Relaxed point defects in SbAs3Ga4 (I-42m)

Each is one defect in a periodic cell, named by the atoms that it adds and removes. Nearby atoms may have rearranged, and its site needn't be the most stable one. Unless it was free, the lattice is the bulk crystal's, which may come from another functional.

One As vacancy (As17Ga24Sb6, charge -3), loosely relaxed in r2SCAN+rVV10:
47
Lattice="2.8821 -8.6462 -5.7549 2.8821 8.6462 -5.7549 8.6462 -2.8821 5.7549" pbc="T T T"
As 5.694 -2.859 -8.655
Ga 4.323 1.555 -7.477
Ga 7.055 -1.307 -7.296
Ga 4.324 -4.32 -7.163
As 5.65 0.101 -5.879
As 5.837 -5.762 -5.845
Sb 8.581 -2.81 -5.78
Sb 2.707 -3.22 -5.401
Ga 4.363 -7.038 -4.375
Ga 4.322 -1.39 -4.406
Ga 7.115 1.398 -4.374
Ga 7.127 -4.375 -4.26
Ga 12.848 -4.323 -4.283
Ga 10.18 -1.319 -4.336
Ga 4.326 4.419 -4.324
Ga 2.934 -5.612 -3.042
As 5.756 2.914 -2.961
As 5.707 -8.593 -2.919
As 5.793 -2.788 -2.91
As 2.866 -0.003 -2.911
As 8.653 0.063 -2.934
As 8.621 -5.779 -2.843
As 11.423 -2.931 -2.833
Ga 4.161 -4.124 -1.594
Ga 1.373 -1.532 -1.581
Ga 4.292 1.506 -1.57
Ga 10.014 1.651 -1.559
Ga 7.336 -1.482 -1.532
Ga 7.204 4.316 -1.515
Ga 9.894 -9.947 -1.445
Ga 7.256 -7.336 -1.44
Ga 10.059 -4.412 -1.331
Sb 5.718 -5.691 -0.096
Sb 11.44 0.032 -0.057
As 8.64 -2.901 0.007
As 2.818 -2.798 -0.018
Sb 5.777 -0.001 -0.029
As 8.583 2.938 -0.025
As 8.761 -8.482 0.131
Ga 7.255 -4.286 1.521
Ga 4.198 -1.466 1.474
Ga 9.99 -1.478 1.493
Ga 7.256 1.533 1.493
As 8.717 -5.881 2.694
As 5.716 -2.842 2.849
As 8.613 0.018 2.897
Sb 8.615 -2.853 5.692

One As vacancy (As17Ga24Sb6, charge +1), relaxed in r2SCAN+rVV10:
47
Lattice="2.8821 -8.6462 -5.7549 2.8821 8.6462 -5.7549 8.6462 -2.8821 5.7549" pbc="T T T"
As 5.738 -2.92 -8.696
Ga 7.334 -1.551 -7.506
Ga 4.223 1.555 -7.501
Ga 4.385 -4.354 -7.194
As 5.75 5.759 -5.771
As 5.787 -5.702 -5.725
Sb 8.649 -2.86 -5.718
Sb 3.108 -2.656 -5.684
Sb 8.425 2.675 -5.688
Ga 4.405 -7.126 -4.325
Ga 12.91 -4.392 -4.332
Ga 10.183 -1.288 -4.286
Ga 4.782 -0.971 -4.259
Ga 6.737 0.953 -4.296
Ga 4.423 4.343 -4.299
Ga 7.138 -4.354 -4.185
As 5.811 -8.59 -2.928
As 2.947 -5.728 -2.929
As 11.495 -2.929 -2.926
As 2.928 0.026 -2.854
As 8.611 -0.038 -2.874
As 5.739 2.828 -2.897
As 11.522 2.863 -2.866
As 8.626 5.746 -2.876
As 8.657 -5.741 -2.821
As 5.781 -2.834 -2.836
Ga 10.012 -10.012 -1.503
Ga 4.281 -4.25 -1.456
Ga 1.531 -1.506 -1.519
Ga 9.989 1.485 -1.511
Ga 7.253 4.217 -1.521
Ga 7.26 -7.234 -1.436
Ga 10.032 -4.251 -1.412
Ga 7.312 -1.546 -1.424
Ga 4.231 1.551 -1.437
As 8.715 -8.578 -0.009
Sb 11.495 -0.065 0.031
Sb 5.771 0.01 0.008
As 8.619 2.859 0.001
As 8.594 -2.962 0.073
Ga 10.107 -7.142 1.457
Ga 7.159 -4.383 1.5
Ga 4.269 -1.541 1.462
Ga 7.256 1.509 1.531
Ga 9.978 -1.571 1.556
As 8.657 0.023 2.907
Sb 8.658 -2.874 5.714

One As vacancy (As17Ga24Sb6, charge -1), relaxed in r2SCAN+rVV10:
47
Lattice="2.8821 -8.6462 -5.7549 2.8821 8.6462 -5.7549 8.6462 -2.8821 5.7549" pbc="T T T"
As 5.748 -2.873 -8.724
Ga 6.742 -0.974 -7.371
Ga 4.771 0.972 -7.365
Ga 4.406 -4.296 -7.236
Sb 8.45 -2.64 -5.867
Sb 3.064 2.621 -5.847
As 5.746 5.722 -5.765
As 5.796 -5.664 -5.75
Sb 3.131 -2.632 -5.662
Sb 8.408 2.625 -5.667
Ga 4.438 -7.071 -4.327
Ga 12.846 -4.429 -4.34
Ga 7.182 -4.277 -4.251
Ga 10.157 -1.322 -4.341
Ga 4.354 4.321 -4.307
Ga 6.725 0.93 -4.161
Ga 4.809 -0.965 -4.142
As 11.518 -2.881 -2.965
As 5.753 -8.622 -2.939
As 2.906 -5.772 -2.921
As 8.659 -5.713 -2.86
As 11.533 2.844 -2.859
As 5.727 2.87 -2.871
As 8.624 5.754 -2.879
As 5.789 -2.881 -2.792
As 8.651 -0.07 -2.835
As 2.904 0.026 -2.807
Ga 10.038 -9.997 -1.519
Ga 7.225 -7.236 -1.508
Ga 4.26 -4.315 -1.464
Ga 10.084 -4.233 -1.462
Ga 1.513 -1.51 -1.476
Ga 10.08 1.394 -1.476
Ga 7.176 4.31 -1.493
Ga 7.329 -1.579 -1.399
Ga 4.235 1.563 -1.428
As 8.605 2.848 -0.061
Sb 11.528 -11.51 -0.013
As 8.703 -8.555 -0.047
Sb 5.764 -0.008 0.013
As 8.625 -2.991 0.091
Ga 10.132 -7.169 1.453
Ga 7.153 -4.409 1.506
Ga 4.231 -1.535 1.472
Ga 10.049 -1.539 1.511
Ga 7.257 1.517 1.506
As 8.685 0.04 2.874

One Sb vacancy (As18Ga24Sb5, charge -3), relaxed in r2SCAN+rVV10:
47
Lattice="2.8821 -8.6462 -5.7549 2.8821 8.6462 -5.7549 8.6462 -2.8821 5.7549" pbc="T T T"
As 5.724 -2.728 -8.761
Ga 4.431 -4.352 -7.329
Ga 7.166 -1.404 -7.265
Ga 4.372 1.404 -7.263
As 5.657 -5.841 -5.77
As 5.76 -0.01 -5.777
Sb 8.631 -2.925 -5.725
As 11.688 -0.175 -5.74
Ga 4.092 -7.711 -4.638
Ga 13.145 -3.791 -4.617
Ga 7.087 -4.49 -4.281
Ga 4.38 -1.379 -4.27
Ga 7.118 1.387 -4.289
Ga 4.383 4.501 -4.294
Ga 10.147 -1.35 -4.239
As 2.928 -5.885 -2.99
As 5.78 -8.661 -2.899
As 8.665 -5.808 -2.858
As 5.758 -2.906 -2.879
As 11.508 -2.87 -2.875
As 2.899 0.024 -2.869
As 8.627 0.045 -2.865
As 5.755 2.931 -2.916
As 8.685 5.709 -2.834
Ga 7.358 -7.41 -1.476
Ga 4.145 -4.263 -1.54
Ga 10.021 -4.247 -1.47
Ga 7.26 -1.5 -1.471
Ga 4.251 1.571 -1.511
Ga 10.017 1.6 -1.486
Ga 7.291 4.202 -1.463
Ga 1.171 -0.852 -1.221
Sb 5.775 -5.793 -0.055
As 2.77 -2.712 -0.066
Sb 11.518 -5.799 0.008
As 8.638 -2.876 0.022
Sb 5.775 0.039 0.026
Sb 11.529 0.048 -0.013
As 8.743 2.97 0.087
Ga 7.254 -4.311 1.498
Ga 4.273 -1.55 1.526
Ga 10.043 -1.464 1.51
Ga 7.376 1.48 1.548
Ga 9.99 -7.299 1.565
As 8.701 -5.655 2.965
As 8.626 -0.135 3.028
Ga 7.512 -2.086 4.622

One Sb vacancy (As18Ga24Sb5, charge +1), loosely relaxed in r2SCAN+rVV10:
47
Lattice="2.8821 -8.6462 -5.7549 2.8821 8.6462 -5.7549 8.6462 -2.8821 5.7549" pbc="T T T"
As 5.768 -2.789 -8.718
As 8.608 -0.037 -8.657
As 5.694 2.874 -8.64
Ga 4.363 -4.338 -7.338
Ga 7.112 -1.377 -7.222
Ga 4.362 1.361 -7.22
As 5.723 -5.753 -5.84
Sb 8.623 -2.912 -5.761
As 11.571 -0.078 -5.77
Sb 8.647 2.864 -5.758
As 5.737 -0.001 -5.745
As 5.769 5.804 -5.699
Ga 12.904 -4.28 -4.375
Ga 4.376 -7.088 -4.289
Ga 7.101 -4.426 -4.266
Ga 4.375 -1.394 -4.261
Ga 10.115 -1.345 -4.279
Ga 7.115 1.378 -4.271
Ga 4.383 4.404 -4.27
As 8.646 -5.775 -2.889
As 5.758 -2.884 -2.883
As 11.529 -2.835 -2.921
As 2.87 0.028 -2.872
As 8.626 0.015 -2.888
As 5.753 2.895 -2.892
As 8.735 5.761 -2.79
Ga 7.286 -7.306 -1.525
Ga 4.248 -4.258 -1.523
Ga 10.026 -4.255 -1.513
Ga 1.532 -1.503 -1.499
Ga 7.277 -1.507 -1.491
Ga 4.272 1.515 -1.495
Ga 10.014 1.513 -1.503
Ga 7.273 4.251 -1.509
Ga 10.301 -10.344 -1.136
Sb 11.522 -5.761 -0.016
As 8.663 -2.873 -0.028
Sb 5.793 0.022 0.002
Sb 11.517 0.016 -0.005
As 8.661 2.887 -0.015
Ga 9.988 -7.269 1.461
Ga 7.271 -4.235 1.471
Ga 4.335 -1.497 1.542
Ga 10.01 -1.49 1.486
Ga 7.307 1.473 1.564
As 8.632 -5.73 2.888
As 8.641 -0.106 2.974

One Sb vacancy (As18Ga24Sb5, charge -1), relaxed in r2SCAN+rVV10:
47
Lattice="2.8821 -8.6462 -5.7549 2.8821 8.6462 -5.7549 8.6462 -2.8821 5.7549" pbc="T T T"
As 5.714 2.84 -8.653
As 5.811 -2.858 -8.577
As 8.621 -0.077 -8.617
Ga 4.403 -4.441 -7.242
Ga 4.369 1.422 -7.165
Ga 7.197 -1.44 -7.141
As 11.68 -0.237 -5.823
As 5.522 -6.019 -5.703
As 5.758 -0.012 -5.731
Sb 2.906 2.972 -5.729
Sb 8.615 -2.998 -5.642
Ga 3.887 -7.666 -4.268
Ga 6.987 -4.57 -4.25
Ga 4.356 -1.398 -4.272
Ga 7.126 1.381 -4.251
Ga 13.388 -3.918 -4.217
Ga 10.177 -1.387 -4.241
Ga 4.444 4.492 -4.245
As 8.651 -5.802 -2.87
As 5.742 -2.897 -2.882
As 2.862 0.023 -2.904
As 8.678 0.044 -2.872
As 5.782 2.926 -2.855
As 11.57 -2.837 -2.836
Ga 7.34 -7.406 -1.513
Ga 10.039 -4.255 -1.503
Ga 4.148 -4.202 -1.526
Ga 7.285 -1.492 -1.512
Ga 1.108 -1.096 -1.508
Ga 4.212 1.539 -1.497
Ga 10.039 1.604 -1.475
Ga 7.336 4.275 -1.45
Sb 5.73 -5.803 -0.086
As 2.723 -2.674 -0.075
Sb 11.51 -5.808 -0.011
As 8.656 -2.868 -0.029
Sb 5.828 0.087 -0.022
As 8.899 3.13 0.073
Ga 7.226 -4.291 1.406
Ga 4.273 -1.474 1.448
Ga 10.051 -1.459 1.447
Ga 9.975 -7.337 1.463
Ga 7.409 1.63 1.463
As 8.627 -5.734 2.817
As 5.785 -2.896 2.834
As 8.664 -0.016 2.863
Ga 7.551 -1.796 4.256

One Ga vacancy (As18Ga23Sb6, charge -3), relaxed in r2SCAN+rVV10:
47
Lattice="2.8821 -8.6462 -5.7549 2.8821 8.6462 -5.7549 8.6462 -2.8821 5.7549" pbc="T T T"
As 5.763 -2.862 -8.641
Ga 7.226 -1.332 -7.316
Ga 4.443 1.449 -7.316
Ga 4.479 -4.43 -7.209
Sb 8.621 -2.908 -5.759
As 5.77 -0.003 -5.802
Sb 2.886 2.871 -5.761
As 5.579 -5.944 -5.66
Sb 3.136 -8.397 -5.471
Ga 7.044 -4.484 -4.358
Ga 12.985 -4.314 -4.36
Ga 4.383 -1.364 -4.293
Ga 10.166 -1.393 -4.287
Ga 7.135 1.375 -4.304
Ga 4.392 4.418 -4.274
As 5.669 -8.555 -3.054
As 2.983 -5.875 -3.065
As 8.613 -5.783 -2.897
As 5.746 -2.91 -2.907
As 11.544 -2.889 -2.89
As 2.886 -0.003 -2.863
As 8.645 -0.005 -2.896
As 5.771 2.882 -2.891
Ga 7.221 -7.385 -1.553
Ga 4.15 -4.311 -1.564
Ga 10.02 -4.276 -1.515
Ga 7.247 -1.521 -1.506
Ga 10.019 1.516 -1.489
Ga 7.286 4.257 -1.493
Ga 10.119 -10.093 -1.36
Ga 1.434 -1.413 -1.363
Ga 4.204 1.589 -1.447
Sb 5.764 -5.77 -0.059
As 8.656 -8.636 0.005
Sb 11.521 -5.791 -0.013
As 2.905 -2.875 -0.005
As 8.645 -2.891 -0.017
Sb 5.746 -0.006 -0.011
As 8.657 2.887 0.007
Ga 7.257 -4.274 1.477
Ga 10.015 -1.513 1.503
Ga 7.274 1.493 1.494
Ga 10.034 -7.293 1.572
Ga 4.242 -1.5 1.572
As 8.646 -5.722 2.909
As 5.817 -2.882 2.908
As 8.651 -0.001 2.901

One interstitial Ga atom (As18Ga25Sb6, charge +3), relaxed in r2SCAN+rVV10:
49
Lattice="2.8821 -8.6462 -5.7549 2.8821 8.6462 -5.7549 8.6462 -2.8821 5.7549" pbc="T T T"
As 5.816 -2.895 -8.614
Ga 4.48 1.307 -7.374
Ga 7.168 -1.237 -7.18
Ga 4.437 -4.409 -7.098
As 5.816 -5.798 -5.706
Sb 2.886 -2.872 -5.734
Sb 8.586 -2.871 -5.748
As 5.715 0.043 -5.724
As 11.49 0.027 -5.742
Ga 4.398 -7.13 -4.251
Ga 12.893 -4.256 -4.324
Ga 10.122 -1.352 -4.288
Ga 7.161 1.38 -4.276
Ga 4.49 4.371 -4.278
Ga 7.151 -4.412 -4.227
Ga 4.428 -1.413 -4.242
As 5.772 -8.629 -2.891
As 2.895 -5.736 -2.888
As 5.792 -2.903 -2.861
As 11.479 -2.865 -2.887
As 2.939 -0.05 -2.854
As 8.62 -0.027 -2.886
As 5.766 2.84 -2.874
As 8.663 -5.752 -2.831
Ga 9.98 1.545 -1.604
Ga 7.156 4.372 -1.597
Ga 7.257 -7.257 -1.485
Ga 10.038 -4.258 -1.461
Ga 4.266 -4.243 -1.477
Ga 1.52 -1.533 -1.509
Ga 7.29 -1.539 -1.483
Ga 4.264 1.488 -1.465
Ga 9.891 -10.055 -1.415
Sb 0.058 0.039 -0.053
As 8.583 2.957 -0.084
Sb 5.76 -5.756 -0.005
As 2.888 -2.868 -0.021
As 8.646 -2.908 -0.004
Sb 5.77 -0.045 -0.015
Sb 11.523 -0.033 -0.015
Ga 10.021 -7.284 1.478
Ga 7.288 -4.284 1.472
Ga 10.051 -1.649 1.519
Ga 4.24 -1.518 1.494
Ga 7.169 1.525 1.473
Ga 9.997 1.512 1.457
As 5.781 -2.881 2.834
As 8.672 -5.763 2.854
As 8.699 -0.074 2.939

One interstitial Ga atom (As18Ga25Sb6, charge +1), relaxed in r2SCAN+rVV10:
49
Lattice="2.8821 -8.6462 -5.7549 2.8821 8.6462 -5.7549 8.6462 -2.8821 5.7549" pbc="T T T"
As 5.79 -2.875 -8.64
As 8.642 0.005 -8.63
Ga 4.402 -4.364 -7.266
Ga 4.429 1.331 -7.27
Ga 7.16 -1.379 -7.236
As 5.73 -5.776 -5.787
Sb 8.651 -2.903 -5.752
As 5.786 -0.015 -5.759
Sb 2.963 2.852 -5.755
Sb 8.63 2.889 -5.73
As 5.773 5.747 -5.743
Ga 4.389 -7.146 -4.27
Ga 7.094 -4.405 -4.308
Ga 12.91 -4.403 -4.257
Ga 4.385 -1.391 -4.315
Ga 10.171 -1.385 -4.286
Ga 7.122 1.377 -4.255
Ga 10.032 -7.029 -4.172
Ga 4.413 4.4 -4.242
As 5.677 -2.952 -2.956
As 2.884 -5.775 -2.892
As 11.532 -2.887 -2.894
As 8.672 0.006 -2.898
As 5.77 2.883 -2.866
As 8.657 5.766 -2.863
As 8.539 -5.691 -2.813
As 2.976 -0.072 -2.809
Ga 7.15 -1.579 -1.6
Ga 10.172 1.601 -1.581
Ga 10.015 -10.013 -1.47
Ga 4.226 -4.284 -1.48
Ga 10.006 -4.218 -1.502
Ga 4.26 1.545 -1.482
Ga 7.283 4.251 -1.487
Ga 7.233 -7.279 -1.45
Ga 1.535 -1.514 -1.446
Sb 11.513 -5.756 -0.053
As 8.644 -8.636 -0.004
As 8.637 -2.848 -0.018
Sb 5.702 0.006 0.016
Ga 8.653 0.012 0.007
As 8.661 2.873 -0.006
Sb 11.526 5.756 -0.003
Ga 10.053 -7.281 1.456
Ga 7.264 -4.215 1.473
Ga 4.236 -1.534 1.53
Ga 10.132 -1.612 1.59
As 8.742 -5.682 2.791
As 8.641 0.009 2.88
